Relaxed point defects in Mg2AgInSe4 (Pmn21)

Each is one defect in a periodic cell, named by the atoms that it adds and removes. Nearby atoms may have rearranged, and its site needn't be the most stable one. Unless it was free, the lattice is the bulk crystal's, which may come from another functional.

In in place of one Ag atom (Ag5In7Mg12Se24, charge +1, atomic moments summing to 0.7 μB), relaxed in r2SCAN:
48
Lattice="0 7.2987 -6.9514 8.5795 0 -6.9514 -8.5795 -7.2987 -6.9514" pbc="T T T"
Se 0.006 -1.226 -18.101
In -0.009 1.272 -17.425
Se 0.004 -5.949 -14.771
Se -2.297 -2.521 -14.841
Se 0.009 1.418 -14.79
Se 6.423 4.866 -14.786
Se -4.267 1.208 -14.705
Se 4.31 1.238 -14.685
In 0.008 -1.232 -13.986
Mg -2.17 -4.939 -13.892
In -4.379 -1.244 -13.89
Mg -2.184 2.461 -13.868
Mg 2.205 2.471 -13.875
Se -2.138 -4.85 -11.324
Se 2.12 -4.843 -11.339
Se -4.279 -1.313 -11.302
Se 4.303 -1.328 -11.293
Se 6.455 2.428 -11.33
Se -2.142 2.463 -11.308
Se 2.128 2.457 -11.314
Se 4.283 5.963 -11.314
Se 0.004 -1.198 -11.195
Mg -6.412 -2.451 -10.477
Mg 6.415 4.842 -10.493
Ag -4.323 -6.139 -10.414
Mg -2.159 -2.446 -10.427
Mg 2.169 -2.442 -10.424
Ag -4.314 1.187 -10.38
Ag 4.28 1.178 -10.383
In -0.008 1.323 -10.408
Mg 2.14 4.879 -10.426
Se -6.252 -2.498 -7.879
Se -2.109 -2.457 -7.856
Se 2.173 -2.452 -7.862
Se -0.005 1.325 -7.82
Se 2.116 4.843 -7.841
Se 4.277 1.214 -7.737
Mg -6.404 -4.922 -6.954
In 4.288 -1.256 -6.962
Mg 2.145 2.423 -6.952
Mg -2.134 2.456 -6.952
In -4.167 -1.211 -6.924
Ag 0.037 -1.172 -6.902
Ag -0.011 6.141 -6.883
Se 2.115 2.442 -4.379
Se 0.004 -1.224 -4.255
Mg -2.13 -2.416 -3.454
In -0.005 1.247 -3.477

In in place of one Mg atom (Ag6In7Mg11Se24, charge -1), relaxed in r2SCAN:
48
Lattice="0 7.2987 -6.9514 8.5795 0 -6.9514 -8.5795 -7.2987 -6.9514" pbc="T T T"
Se -0.134 -1.286 -18.289
Se 2.04 2.296 -18.047
In -0.02 1.068 -17.16
Se 2.033 -1.412 -15.334
Se 0.141 -5.884 -14.759
Se -2.084 -2.572 -14.799
Se -4.277 1.103 -14.75
Se 6.451 4.9 -14.838
Se -0.15 1.399 -14.592
Se 4.407 1.388 -14.591
In -4.197 -1.321 -13.981
Mg -2.066 -4.971 -13.861
Mg 2.128 2.395 -13.947
Mg -2.319 2.465 -13.856
Ag -0.041 -1.219 -13.751
Se -4.23 -1.372 -11.395
Se 4.213 -1.407 -11.374
Se -2.057 -4.934 -11.293
Se -2.179 2.416 -11.274
Se 2.111 2.389 -11.341
Se 6.475 2.364 -11.309
Se 4.277 5.878 -11.291
Se -0.005 -1.293 -11.137
Mg -6.469 -2.4 -10.696
In -0.029 1.22 -10.458
Ag -4.226 -6.187 -10.421
Mg 2.121 -2.555 -10.371
Mg -2.167 -2.527 -10.424
Ag 4.265 1.078 -10.407
Mg 2.115 4.795 -10.428
Mg 6.423 4.762 -10.412
Ag -4.339 1.086 -10.285
Se 2.209 4.772 -7.854
Se -2.257 -2.424 -7.841
Se 2.14 -2.444 -7.796
Se 0.036 1.308 -7.845
Se 4.35 1.167 -7.736
In -4.379 -1.149 -7.049
Mg 2.201 2.363 -6.969
Ag 0.089 6.202 -7.032
In -6.197 -4.212 -6.902
In 4.304 -1.309 -6.936
Ag -0.071 -1.195 -6.896
Mg -2.025 2.516 -6.926
Se 2.159 2.409 -4.395
Se -0.006 -1.245 -4.231
Mg -2.187 -2.439 -3.516
In 0.038 1.243 -3.419

In in place of one Mg atom (Ag12In13Mg23Se48, charge +1), relaxed in r2SCAN:
96
Lattice="8.5795 7.2987 -6.9514 -8.5795 7.2987 -6.9514 0 14.5974 6.9514" pbc="T T T"
Se 0.008 13.377 -11.21
Mg -2.141 12.167 -10.444
Mg 2.145 12.159 -10.418
In -0.047 15.833 -10.409
Se -2.167 12.141 -7.863
Se 2.174 19.428 -7.851
Se -4.278 8.494 -7.77
Se -0.005 8.624 -7.83
Se 2.171 12.13 -7.847
Se 0.007 15.923 -7.82
Se -2.165 19.437 -7.846
Se 0 23.215 -7.827
Se 4.303 8.509 -7.74
Se -4.291 15.819 -7.75
Se 4.291 15.808 -7.73
In -6.426 9.747 -6.953
Mg 2.154 9.716 -6.959
Mg -2.119 9.75 -6.939
Mg 6.411 9.743 -6.943
In 4.285 13.332 -6.947
In -4.234 13.373 -6.923
Ag 0.009 13.407 -6.916
Mg -2.148 17.032 -6.948
Mg 2.16 17.024 -6.935
Ag 0.004 20.706 -6.922
Ag -0.003 27.949 -6.906
Se 4.293 5.976 -4.351
Se -2.119 9.769 -4.376
Se 2.122 9.767 -4.383
Se 6.461 9.771 -4.375
Se -6.457 17.051 -4.378
Se -2.12 17.052 -4.375
Se 2.123 17.057 -4.366
Se 6.456 17.054 -4.376
Se -4.285 20.561 -4.353
Se 4.289 20.567 -4.35
Se -2.111 24.357 -4.378
Se 2.125 24.358 -4.381
Se -4.293 5.976 -4.349
Se -0.004 6.095 -4.258
Se -6.439 9.751 -4.339
Se -4.282 13.268 -4.337
Se 4.293 13.267 -4.348
Se 0.002 13.387 -4.262
Se 0.004 20.68 -4.264
Mg -2.136 4.878 -3.479
Mg 2.136 4.883 -3.528
Ag 4.281 8.491 -3.46
In 0.007 8.575 -3.48
Mg -6.445 12.223 -3.461
Mg -2.123 12.178 -3.463
Mg 2.14 12.177 -3.476
Mg 6.44 12.185 -3.465
In 0 15.86 -3.473
Mg -6.431 19.462 -3.493
Mg -2.133 19.466 -3.49
Mg 2.141 19.472 -3.478
Mg 6.431 19.463 -3.482
Ag -4.279 23.075 -3.508
Ag 4.281 23.074 -3.451
In 0.007 23.153 -3.484
Ag -4.241 8.468 -3.418
Ag -4.291 15.792 -3.442
Ag 4.289 15.78 -3.445
Se -0.001 1.282 -0.888
Se -2.173 4.836 -0.904
Se 2.156 4.896 -0.899
Se 0.006 8.628 -0.879
Se -2.167 12.134 -0.893
Se 2.171 12.14 -0.899
Se 0 15.924 -0.867
Se -6.42 19.423 -0.91
Se -2.16 19.447 -0.903
Se 2.17 19.435 -0.896
Se 6.411 19.434 -0.903
Se -4.288 15.807 -0.786
Se 4.297 15.808 -0.785
Mg -2.146 9.724 0
Mg 2.148 9.735 0
In -4.285 13.333 0.001
In 4.293 13.334 -0.006
Ag 0.002 13.409 0.026
Mg -6.431 17.004 -0.006
Mg -2.151 17.021 -0.01
Mg 2.158 17.018 -0.02
Mg 6.434 17.017 -0.006
In -4.3 20.568 0.01
In 4.291 20.63 -0.007
Ag 0.012 20.712 0.032
Ag -0.056 6.144 0.051
Se -2.128 17.061 2.577
Se 2.135 17.064 2.572
Se -0.003 6.09 2.694
Se 0 13.373 2.692
In 0.007 15.858 3.394
In -0.003 8.571 3.476

Mg in place of one In atom (Ag12In11Mg25Se48, charge -1), relaxed in r2SCAN:
96
Lattice="8.5795 7.2987 -6.9514 -8.5795 7.2987 -6.9514 0 14.5974 6.9514" pbc="T T T"
Se -0.001 13.402 -11.166
Mg -2.093 12.189 -10.438
Mg 2.092 12.19 -10.437
Mg -0.005 15.844 -10.42
Se -0.002 15.942 -7.858
Se -2.168 19.425 -7.857
Se 2.166 19.425 -7.857
Se -0.002 8.632 -7.823
Se -2.17 12.131 -7.845
Se 2.168 12.13 -7.845
Se -0.002 23.224 -7.82
Se -4.301 8.511 -7.731
Se 4.297 8.511 -7.73
Se -4.287 15.806 -7.735
Se 4.282 15.806 -7.737
In -4.289 13.331 -6.952
In 4.286 13.332 -6.952
Mg -2.109 16.994 -6.969
Mg 2.105 16.993 -6.97
Mg -6.436 9.729 -6.892
Mg -2.161 9.726 -6.947
Mg 2.158 9.725 -6.947
Mg 6.432 9.728 -6.89
Ag 0 13.463 -6.947
Ag -0.001 20.7 -6.926
Ag 0 28.006 -6.838
Se -6.521 9.75 -4.37
Se -2.137 9.75 -4.365
Se 6.509 9.747 -4.368
Se 2.129 9.752 -4.366
Se -6.468 17.061 -4.374
Se -2.126 17.065 -4.375
Se 2.119 17.067 -4.376
Se 6.461 17.06 -4.373
Se -4.294 20.567 -4.351
Se 4.29 20.565 -4.351
Se -2.134 24.351 -4.367
Se 2.129 24.351 -4.368
Se -4.299 5.969 -4.335
Se 4.297 5.968 -4.335
Se -0.002 6.085 -4.255
Se -4.293 13.282 -4.345
Se 4.289 13.282 -4.345
Se -0.002 13.378 -4.264
Se -0.002 20.688 -4.256
Mg -2.147 4.873 -3.471
Mg 2.145 4.875 -3.471
Ag -4.373 8.517 -3.467
Ag 4.356 8.517 -3.463
In -0.004 8.568 -3.479
Mg -6.436 12.116 -3.502
Mg 6.431 12.113 -3.502
Mg -2.148 12.172 -3.484
Mg 2.144 12.173 -3.483
In -0.003 15.861 -3.501
Mg -6.444 19.473 -3.473
Mg -2.141 19.472 -3.474
Mg 2.137 19.473 -3.473
Mg 6.442 19.471 -3.474
In -0.003 23.17 -3.478
Ag -4.294 15.791 -3.443
Ag 4.281 15.79 -3.444
Ag -4.302 23.082 -3.436
Ag 4.292 23.079 -3.435
Se -0.002 1.32 -0.859
Se -2.172 4.832 -0.896
Se 2.17 4.833 -0.897
Se -0.004 8.623 -0.87
Se -2.171 12.135 -0.899
Se 2.168 12.135 -0.899
Se -0.002 15.925 -0.889
Se -6.416 19.439 -0.897
Se -2.178 19.44 -0.893
Se 2.176 19.439 -0.893
Se 6.415 19.439 -0.897
Se -4.293 15.809 -0.776
Se 4.29 15.809 -0.776
Ag 0 6.101 0.041
Mg -2.163 9.717 -0.005
Mg 2.157 9.717 -0.005
In -4.303 13.323 -0.009
In 4.3 13.323 -0.008
Ag -0.001 13.414 0.029
Mg -6.432 17.029 0.006
Mg -2.147 17.023 -0.005
Mg 2.145 17.022 -0.007
Mg 6.43 17.029 0.007
In -4.3 20.639 0.017
In 4.298 20.638 0.017
Ag 0 20.712 0.032
Se -2.12 17.058 2.573
Se 2.113 17.059 2.571
Se -0.003 6.074 2.703
Se -0.002 13.393 2.693
In -0.003 8.546 3.475
In -0.003 15.868 3.5

One Ag vacancy (Ag11In12Mg24Se48, charge -1), relaxed in r2SCAN:
95
Lattice="8.5795 7.2987 -6.9514 -8.5795 7.2987 -6.9514 0 14.5974 6.9514" pbc="T T T"
Se 0 13.389 -11.204
Mg -2.142 12.179 -10.415
Mg 2.142 12.18 -10.414
In -0.002 15.878 -10.44
Se -2.164 19.437 -7.864
Se 2.167 19.437 -7.865
Se 0 8.627 -7.828
Se -2.173 12.143 -7.842
Se 2.174 12.144 -7.841
Se 0.002 15.928 -7.829
Se 0.001 23.229 -7.838
Se -4.295 8.52 -7.727
Se 4.296 8.521 -7.727
Se -4.291 15.805 -7.722
Se 4.294 15.805 -7.721
Mg -6.431 9.796 -6.969
Mg 6.432 9.797 -6.967
In -4.345 13.306 -6.973
In 4.345 13.306 -6.97
Mg -2.157 17.022 -6.963
Mg 2.16 17.023 -6.964
Mg -2.149 9.733 -6.945
Mg 2.15 9.733 -6.946
Ag 0 13.409 -6.918
Ag 0.002 20.715 -6.932
Ag 0.001 28.015 -6.919
Se -6.455 9.768 -4.375
Se -2.107 9.751 -4.37
Se 2.103 9.752 -4.372
Se 6.451 9.767 -4.373
Se -4.291 13.265 -4.353
Se 4.29 13.265 -4.351
Se -6.474 17.062 -4.379
Se -2.122 17.062 -4.377
Se 2.118 17.063 -4.378
Se 6.471 17.061 -4.38
Se -4.292 20.573 -4.353
Se 4.293 20.573 -4.353
Se -2.123 24.363 -4.379
Se 2.119 24.364 -4.38
Se -4.28 5.967 -4.335
Se 4.281 5.967 -4.338
Se -0.001 6.09 -4.263
Se 0 20.689 -4.261
Se -0.001 13.383 -4.249
Mg -6.493 12.213 -3.514
Mg -2.15 12.162 -3.479
Mg 2.148 12.163 -3.478
Mg 6.491 12.212 -3.513
Ag -4.307 15.784 -3.456
Ag 4.299 15.785 -3.457
In -0.002 15.862 -3.479
Mg -6.443 19.463 -3.48
Mg -2.142 19.474 -3.479
Mg 2.142 19.475 -3.48
Mg 6.444 19.462 -3.482
In -0.002 23.167 -3.477
Mg -2.126 4.888 -3.397
Mg 2.126 4.887 -3.402
Ag -4.292 8.493 -3.433
Ag 4.28 8.493 -3.434
In -0.001 8.553 -3.394
Ag -4.3 23.091 -3.439
Ag 4.29 23.091 -3.439
Se 0 1.336 -0.861
Se -2.164 12.122 -0.896
Se 2.167 12.123 -0.895
Se 0 15.929 -0.87
Se -6.404 19.438 -0.896
Se -2.172 19.44 -0.902
Se 2.173 19.441 -0.903
Se 6.406 19.437 -0.898
Se -2.073 4.903 -0.845
Se 2.074 4.902 -0.85
Se 0.002 8.5 -0.825
Se -4.283 15.808 -0.783
Se 4.285 15.808 -0.784
Mg -2.099 9.682 -0.02
Mg 2.103 9.683 -0.02
In -4.287 13.321 -0.013
In 4.29 13.322 -0.013
Ag 0.001 13.404 0.032
Mg -6.431 17.018 -0.011
Mg -2.15 17.031 0.01
Mg 2.152 17.03 0.008
Mg 6.433 17.019 -0.011
In -4.288 20.643 0.015
In 4.29 20.643 0.012
Ag 0.001 20.712 0.042
Se -0.001 6.086 2.546
Se -2.119 17.077 2.588
Se 2.114 17.077 2.585
Se 0 13.396 2.699
In -0.002 8.49 3.443
In -0.002 15.873 3.49
